Relaxed structures from a DFT study of a single Cu adatom at an A step (with a square microfacet), with In in every second site of its edge, of Cu(111)

They can include metastable forms and reference structures, such as a clean host or a free molecule. Learned potentials proposed many of the starting structures, and made any amorphous part.

A clean slab (Cu78In2), relaxed in r2SCAN+rVV10 with the first 40 atoms held:
80
Lattice="10.0709 0 0 0 10.3808 0 0 0 23.7" pbc="T T F"
Cu 0 1.221 2
Cu 2.518 1.221 2
Cu 5.035 1.221 2
Cu 7.553 1.221 2
Cu 1.259 9.465 2.432
Cu 3.777 9.465 2.432
Cu 6.294 9.465 2.432
Cu 8.812 9.465 2.432
Cu 0 7.328 2.864
Cu 2.518 7.328 2.864
Cu 5.035 7.328 2.864
Cu 7.553 7.328 2.864
Cu 1.259 5.19 3.295
Cu 3.777 5.19 3.295
Cu 6.294 5.19 3.295
Cu 8.812 5.19 3.295
Cu 0 3.053 3.727
Cu 2.518 3.053 3.727
Cu 5.035 3.053 3.727
Cu 7.553 3.053 3.727
Cu 1.259 0.916 4.159
Cu 3.777 0.916 4.159
Cu 6.294 0.916 4.159
Cu 8.812 0.916 4.159
Cu 0 9.16 4.591
Cu 2.518 9.16 4.591
Cu 5.035 9.16 4.591
Cu 7.553 9.16 4.591
Cu 1.259 7.022 5.022
Cu 3.777 7.022 5.022
Cu 6.294 7.022 5.022
Cu 8.812 7.022 5.022
Cu 0 4.885 5.454
Cu 2.518 4.885 5.454
Cu 5.035 4.885 5.454
Cu 7.553 4.885 5.454
Cu 1.259 2.748 5.886
Cu 3.777 2.748 5.886
Cu 6.294 2.748 5.886
Cu 8.812 2.748 5.886
Cu 0 0.604 6.315
Cu 2.518 0.604 6.315
Cu 5.036 0.604 6.315
Cu 7.553 0.604 6.315
Cu 3.777 8.846 6.747
Cu 8.812 8.846 6.747
Cu 1.259 8.857 6.753
Cu 6.294 8.857 6.753
Cu 0.001 6.706 7.165
Cu 2.517 6.706 7.165
Cu 5.037 6.706 7.165
Cu 7.552 6.706 7.165
Cu 1.259 4.558 7.599
Cu 3.777 4.557 7.6
Cu 6.294 4.558 7.599
Cu 8.812 4.557 7.6
Cu 2.522 2.405 8.018
Cu 5.031 2.405 8.018
Cu 7.557 2.405 8.018
Cu 10.067 2.405 8.018
Cu 3.777 0.247 8.492
Cu 8.812 0.247 8.492
Cu 1.259 0.27 8.521
Cu 6.294 0.27 8.521
Cu 0 8.523 8.893
Cu 2.518 8.523 8.893
Cu 5.035 8.523 8.893
Cu 7.553 8.523 8.893
Cu 1.259 6.417 9.3
Cu 3.777 6.409 9.304
Cu 6.294 6.417 9.3
Cu 8.812 6.409 9.304
Cu 0.005 4.315 9.732
Cu 2.513 4.315 9.732
Cu 5.04 4.315 9.732
Cu 7.548 4.315 9.732
Cu 1.259 2.206 10.107
Cu 6.294 2.206 10.107
In 3.777 2.028 10.54
In 8.812 2.028 10.54

A clean slab (Cu78In2), relaxed in PBEsol with the first 40 atoms held:
80
Lattice="10.08 0 0 0 10.3902 0 0 0 23.7213" pbc="T T F"
Cu 0 1.222 2.002
Cu 2.52 1.222 2.002
Cu 5.04 1.222 2.002
Cu 7.56 1.222 2.002
Cu 1.26 9.473 2.434
Cu 3.78 9.473 2.434
Cu 6.3 9.473 2.434
Cu 8.82 9.473 2.434
Cu 0 7.334 2.866
Cu 2.52 7.334 2.866
Cu 5.04 7.334 2.866
Cu 7.56 7.334 2.866
Cu 1.26 5.195 3.298
Cu 3.78 5.195 3.298
Cu 6.3 5.195 3.298
Cu 8.82 5.195 3.298
Cu 0 3.056 3.731
Cu 2.52 3.056 3.731
Cu 5.04 3.056 3.731
Cu 7.56 3.056 3.731
Cu 1.26 0.917 4.163
Cu 3.78 0.917 4.163
Cu 6.3 0.917 4.163
Cu 8.82 0.917 4.163
Cu 0 9.168 4.595
Cu 2.52 9.168 4.595
Cu 5.04 9.168 4.595
Cu 7.56 9.168 4.595
Cu 1.26 7.029 5.027
Cu 3.78 7.029 5.027
Cu 6.3 7.029 5.027
Cu 8.82 7.029 5.027
Cu 0 4.889 5.459
Cu 2.52 4.889 5.459
Cu 5.04 4.889 5.459
Cu 7.56 4.889 5.459
Cu 1.26 2.75 5.891
Cu 3.78 2.75 5.891
Cu 6.3 2.75 5.891
Cu 8.82 2.75 5.891
Cu 0 0.605 6.32
Cu 2.52 0.605 6.32
Cu 5.04 0.605 6.32
Cu 7.56 0.605 6.32
Cu 3.78 8.856 6.75
Cu 8.82 8.856 6.75
Cu 1.26 8.867 6.757
Cu 6.3 8.867 6.757
Cu 0.001 6.713 7.169
Cu 2.519 6.713 7.169
Cu 5.041 6.713 7.169
Cu 7.559 6.713 7.169
Cu 1.26 4.564 7.603
Cu 3.78 4.562 7.605
Cu 6.3 4.564 7.603
Cu 8.82 4.562 7.605
Cu 2.524 2.409 8.023
Cu 5.036 2.409 8.023
Cu 7.564 2.409 8.023
Cu 10.076 2.409 8.023
Cu 3.78 0.25 8.498
Cu 8.82 0.25 8.498
Cu 1.26 0.275 8.53
Cu 6.3 0.275 8.53
Cu 0 8.534 8.895
Cu 2.52 8.534 8.895
Cu 5.04 8.534 8.895
Cu 7.56 8.534 8.895
Cu 1.26 6.428 9.303
Cu 3.78 6.42 9.306
Cu 6.3 6.428 9.303
Cu 8.82 6.42 9.306
Cu 0.005 4.328 9.737
Cu 2.515 4.328 9.737
Cu 5.045 4.328 9.737
Cu 7.555 4.328 9.737
Cu 1.26 2.223 10.111
Cu 6.3 2.223 10.111
In 3.78 2.044 10.536
In 8.82 2.044 10.536

A clean slab (Cu78In2), relaxed in RPBE with the first 40 atoms held:
80
Lattice="10.3891 0 0 0 10.7089 0 0 0 24.4489" pbc="T T F"
Cu 0 1.26 2.063
Cu 2.597 1.26 2.063
Cu 5.194 1.26 2.063
Cu 7.792 1.26 2.063
Cu 1.299 9.764 2.509
Cu 3.896 9.764 2.509
Cu 6.493 9.764 2.509
Cu 9.091 9.764 2.509
Cu 0 7.559 2.954
Cu 2.597 7.559 2.954
Cu 5.194 7.559 2.954
Cu 7.792 7.559 2.954
Cu 1.299 5.354 3.4
Cu 3.896 5.354 3.4
Cu 6.493 5.354 3.4
Cu 9.091 5.354 3.4
Cu 0 3.15 3.845
Cu 2.597 3.15 3.845
Cu 5.194 3.15 3.845
Cu 7.792 3.15 3.845
Cu 1.299 0.945 4.29
Cu 3.896 0.945 4.29
Cu 6.493 0.945 4.29
Cu 9.091 0.945 4.29
Cu 0 9.449 4.736
Cu 2.597 9.449 4.736
Cu 5.194 9.449 4.736
Cu 7.792 9.449 4.736
Cu 1.299 7.244 5.181
Cu 3.896 7.244 5.181
Cu 6.493 7.244 5.181
Cu 9.091 7.244 5.181
Cu 0 5.04 5.627
Cu 2.597 5.04 5.627
Cu 5.194 5.04 5.627
Cu 7.792 5.04 5.627
Cu 1.299 2.835 6.072
Cu 3.896 2.835 6.072
Cu 6.493 2.835 6.072
Cu 9.091 2.835 6.072
Cu 0 0.624 6.509
Cu 2.597 0.624 6.509
Cu 5.195 0.624 6.509
Cu 7.791 0.624 6.509
Cu 1.299 9.138 6.959
Cu 3.896 9.126 6.953
Cu 6.493 9.138 6.959
Cu 9.091 9.126 6.953
Cu 0.001 6.915 7.386
Cu 2.596 6.915 7.386
Cu 5.195 6.915 7.386
Cu 7.791 6.915 7.386
Cu 1.299 4.7 7.833
Cu 3.896 4.694 7.837
Cu 6.493 4.7 7.833
Cu 9.091 4.694 7.837
Cu 2.602 2.475 8.274
Cu 5.19 2.475 8.274
Cu 7.796 2.475 8.274
Cu 10.385 2.475 8.274
Cu 1.299 0.279 8.783
Cu 3.896 0.255 8.752
Cu 6.493 0.279 8.783
Cu 9.091 0.255 8.752
Cu -0.001 8.791 9.162
Cu 2.598 8.791 9.162
Cu 5.194 8.791 9.162
Cu 7.793 8.791 9.162
Cu 1.299 6.623 9.586
Cu 3.896 6.611 9.591
Cu 6.493 6.623 9.586
Cu 9.091 6.611 9.591
Cu 0.005 4.457 10.033
Cu 2.592 4.457 10.033
Cu 5.2 4.457 10.033
Cu 7.787 4.457 10.033
Cu 1.299 2.289 10.428
Cu 6.493 2.289 10.428
In 3.896 2.102 10.908
In 9.091 2.102 10.908
